BeSc2P2S (P-6m2)

BeSc2P2S was derived from BeSc2P2Se (P-6m2; itself a randomly generated crystal) by replacing Se by S.

PBE: plane-wave DFT (Quantum ESPRESSO), gave the structure
G0W0@PBE: many-body GW (VASP), at the PBE geometry
PET-OMat-S: machine-learned potential, relaxed for itself

Computing times, on virtual CPUs of a shared server
Method | k-points | One run
PBE (Quantum ESPRESSO) | 8×8×3 | 2.3 min on 1 CPU
r2SCAN (GPAW) | 8×8×3 | not given
HSE06 (VASP) | 4×4×2 | not given
G0W0@PBE (VASP) | 4×4×1 | not given
PET-OMat-S | n/a | under 1 s on 1 CPU
One run is the wall time to compute the 6-atom cell from scratch, at fixed geometry with those k-points, plus any analysis of its bands, orbitals and charges, which differs between methods.

A machine-learned potential finds that this structure, once disturbed, distorts and gains at least 174 meV per atom. The G0W0@PBE k-mesh misses a band edge, which was reached by a step of 0.21 eV along the PBE bands. The formation energy's elemental references include orthorhombic P and the S8 molecule.

data_BeSc2P2S
_symmetry_space_group_name_H-M 'P-6m2'
_symmetry_Int_Tables_number 187
_cell_length_a 3.858
_cell_length_b 3.858
_cell_length_c 9.934
_cell_angle_alpha 90
_cell_angle_beta 90
_cell_angle_gamma 120
loop_
_atom_site_label
_atom_site_fract_x
_atom_site_fract_y
_atom_site_fract_z
Be1 0.6667 0.3333 0.5
P1 0.6667 0.3333 0.3003
Sc1 0.3333 0.6667 0.1732
S1 0 0 0

Sc has 3 P at 2.56 and 3 S at 2.81 Å.

Band gap (eV): PBE gives 0.41, G0W0@PBE gives 1.34
Formation energy (eV/atom): PBE gives −0.945, PET-OMat-S gives −0.944
Volume per atom (Å³): PBE gives 21.34, PET-OMat-S gives 21.31
Highest TO phonon at Γ (cm⁻¹): PBE gives 907, PET-OMat-S gives 909

In PBE the gap is indirect; the valence edge is mainly P p, S p and Sc d; the conduction edge is mainly Sc d.

At 0 K, PBE finds it unstable against strain.